Relaxed surfaces of Rh3ZnTe6 (P-31m)

Miller indices refer to the conventional cell with roughly a = 6.9 Å, c = 5.6 Å. A slab's termination, or an adsorbate's site, needn't be the most stable one. Unless it was free, the lattice is the bulk crystal's, which may come from another functional.

A (0001) slab with C added as an adsorbate (1 C, 12 Rh, 24 Te and 4 Zn atoms), relaxed in RPBE with the first 27 atoms held:
41
Lattice="7.217 0 0 0 12.5003 0 0 0 25.3163" pbc="T T F"
Zn 0.026 0 6.002
Te 4.89 0 7.355
Te 1.183 2.043 7.36
Te 4.779 4.243 7.374
Te 1.267 6.25 7.37
Te 4.779 8.257 7.374
Te 1.183 10.457 7.36
Rh 3.647 2.102 8.576
Rh 7.194 4.185 8.587
Rh 7.194 8.315 8.587
Rh 3.647 10.398 8.576
Rh 3.597 6.25 8.806
Rh 0.011 0 8.856
Te 2.576 0 9.936
Te 5.948 2.212 9.929
Te 2.349 4.042 9.898
Te 6.153 6.25 9.892
Te 2.349 8.459 9.898
Te 5.948 10.288 9.929
Zn 0.06 0 11.432
Zn 3.549 6.25 11.384
Te 4.673 0 12.924
Te 1.26 2.208 12.919
Te 4.878 4.038 12.887
Te 1.033 6.25 12.88
Te 4.878 8.462 12.887
Te 1.26 10.292 12.919
Rh 3.632 6.25 13.962
Rh 7.144 0 14.155
Rh 7.192 4.166 14.237
Rh 7.192 8.334 14.237
Rh 3.7 2.104 14.312
Rh 3.7 10.396 14.312
C 1.425 0 15.13
Te 6.065 2.125 15.543
Te 2.454 4.243 15.466
Te 5.954 6.25 15.459
Te 2.454 8.258 15.466
Te 6.065 10.375 15.543
Te 3.156 0 16.096
Zn 3.624 6.25 16.909

A (0001) slab with C added as an adsorbate (1 C, 12 Rh, 24 Te and 4 Zn atoms), relaxed in RPBE with the first 27 atoms held:
41
Lattice="7.217 0 0 0 12.5003 0 0 0 25.3163" pbc="T T F"
Zn 0.026 0 6.002
Te 4.89 0 7.355
Te 1.183 2.043 7.36
Te 4.779 4.243 7.374
Te 1.267 6.25 7.37
Te 4.779 8.257 7.374
Te 1.183 10.457 7.36
Rh 3.647 2.102 8.576
Rh 7.194 4.185 8.587
Rh 7.194 8.315 8.587
Rh 3.647 10.398 8.576
Rh 3.597 6.25 8.806
Rh 0.011 0 8.856
Te 2.576 0 9.936
Te 5.948 2.212 9.929
Te 2.349 4.042 9.898
Te 6.153 6.25 9.892
Te 2.349 8.459 9.898
Te 5.948 10.288 9.929
Zn 0.06 0 11.432
Zn 3.549 6.25 11.384
Te 4.673 0 12.924
Te 1.26 2.208 12.919
Te 4.878 4.038 12.887
Te 1.033 6.25 12.88
Te 4.878 8.462 12.887
Te 1.26 10.292 12.919
Rh 3.606 6.227 13.966
Rh 3.534 2.038 14.239
Rh 7.183 8.362 14.24
Rh 7.169 4.143 14.252
Rh 3.671 10.324 14.304
Rh 0.453 0.094 14.388
C 2.231 0.777 14.907
Te 5.932 6.245 15.443
Te 6.037 2.04 15.531
Te 2.43 4.252 15.475
Te 2.443 8.195 15.455
Te 6.084 10.461 15.484
Te 2.36 11.65 16.242
Zn 3.66 6.217 16.955

A (0001) slab with C added as an adsorbate (1 C, 12 Rh, 24 Te and 4 Zn atoms), relaxed in RPBE with the first 27 atoms held:
41
Lattice="7.217 0 0 0 12.5003 0 0 0 25.3163" pbc="T T F"
Zn 0.026 0 6.002
Te 4.89 0 7.355
Te 1.183 2.043 7.36
Te 4.779 4.243 7.374
Te 1.267 6.25 7.37
Te 4.779 8.257 7.374
Te 1.183 10.457 7.36
Rh 3.647 2.102 8.576
Rh 7.194 4.185 8.587
Rh 7.194 8.315 8.587
Rh 3.647 10.398 8.576
Rh 3.597 6.25 8.806
Rh 0.011 0 8.856
Te 2.576 0 9.936
Te 5.948 2.212 9.929
Te 2.349 4.042 9.898
Te 6.153 6.25 9.892
Te 2.349 8.459 9.898
Te 5.948 10.288 9.929
Zn 0.06 0 11.432
Zn 3.549 6.25 11.384
Te 4.673 0 12.924
Te 1.26 2.208 12.919
Te 4.878 4.038 12.887
Te 1.033 6.25 12.88
Te 4.878 8.462 12.887
Te 1.26 10.292 12.919
Rh 3.596 6.314 13.962
Rh 0.008 12.4 14.036
Rh 7.157 8.345 14.23
Rh 3.653 10.352 14.174
Rh 7.143 4.236 14.316
Rh 3.544 2.188 14.38
C 7.128 1.294 15.322
Te 5.986 10.449 15.447
Te 2.4 4.375 15.475
Te 5.895 6.324 15.456
Te 2.418 8.332 15.462
Te 1.883 0.683 15.965
Te 5.663 2.61 15.989
Zn 3.599 6.37 17.014

A (0001) slab (12 Rh, 24 Te and 4 Zn atoms), relaxed in RPBE with the first 27 atoms held:
40
Lattice="7.217 0 0 0 12.5003 0 0 0 25.3163" pbc="T T F"
Zn 0.026 0 6.002
Te 4.89 0 7.355
Te 1.183 2.043 7.36
Te 4.779 4.243 7.374
Te 1.267 6.25 7.37
Te 4.779 8.257 7.374
Te 1.183 10.457 7.36
Rh 3.647 2.102 8.576
Rh 7.194 4.185 8.587
Rh 7.194 8.315 8.587
Rh 3.647 10.398 8.576
Rh 3.597 6.25 8.806
Rh 0.011 0 8.856
Te 2.576 0 9.936
Te 5.948 2.212 9.929
Te 2.349 4.042 9.898
Te 6.153 6.25 9.892
Te 2.349 8.459 9.898
Te 5.948 10.288 9.929
Zn 0.06 0 11.432
Zn 3.549 6.25 11.384
Te 4.673 0 12.924
Te 1.26 2.208 12.919
Te 4.878 4.038 12.887
Te 1.033 6.25 12.88
Te 4.878 8.462 12.887
Te 1.26 10.292 12.919
Rh 0.01 0 14.006
Rh 3.604 6.25 13.964
Rh 3.631 2.067 14.228
Rh 7.18 4.148 14.241
Rh 7.18 8.352 14.241
Rh 3.631 10.434 14.228
Te 2.339 0 15.445
Te 6.045 2.006 15.44
Te 6.045 10.494 15.44
Te 2.427 4.208 15.455
Te 5.943 6.25 15.465
Te 2.427 8.293 15.455
Zn 3.592 6.25 16.816

A (0001) slab with CH3 added as an adsorbate (1 C, 3 H, 12 Rh, 24 Te and 4 Zn atoms), relaxed in RPBE with the first 27 atoms held:
44
Lattice="7.217 0 0 0 12.5003 0 0 0 25.3163" pbc="T T F"
Zn 0.026 0 6.002
Te 4.89 0 7.355
Te 1.183 2.043 7.36
Te 4.779 4.243 7.374
Te 1.267 6.25 7.37
Te 4.779 8.257 7.374
Te 1.183 10.457 7.36
Rh 3.647 2.102 8.576
Rh 7.194 4.185 8.587
Rh 7.194 8.315 8.587
Rh 3.647 10.398 8.576
Rh 3.597 6.25 8.806
Rh 0.011 0 8.856
Te 2.576 0 9.936
Te 5.948 2.212 9.929
Te 2.349 4.042 9.898
Te 6.153 6.25 9.892
Te 2.349 8.459 9.898
Te 5.948 10.288 9.929
Zn 0.06 0 11.432
Zn 3.549 6.25 11.384
Te 4.673 0 12.924
Te 1.26 2.208 12.919
Te 4.878 4.038 12.887
Te 1.033 6.25 12.88
Te 4.878 8.462 12.887
Te 1.26 10.292 12.919
Rh 7.211 0 14.002
Rh 3.602 6.25 14.041
Rh 3.611 2.068 14.197
Rh 7.195 4.153 14.202
Rh 7.195 8.347 14.202
Rh 3.611 10.432 14.197
Te 2.333 0 15.426
Te 6.038 2.015 15.422
Te 2.401 4.165 15.433
Te 5.991 6.25 15.434
Te 2.401 8.335 15.432
Te 6.038 10.485 15.422
Zn 3.59 6.25 16.909
C 3.577 6.255 18.889
H 2.54 6.288 19.246
H 4.064 5.344 19.26
H 4.119 7.136 19.255
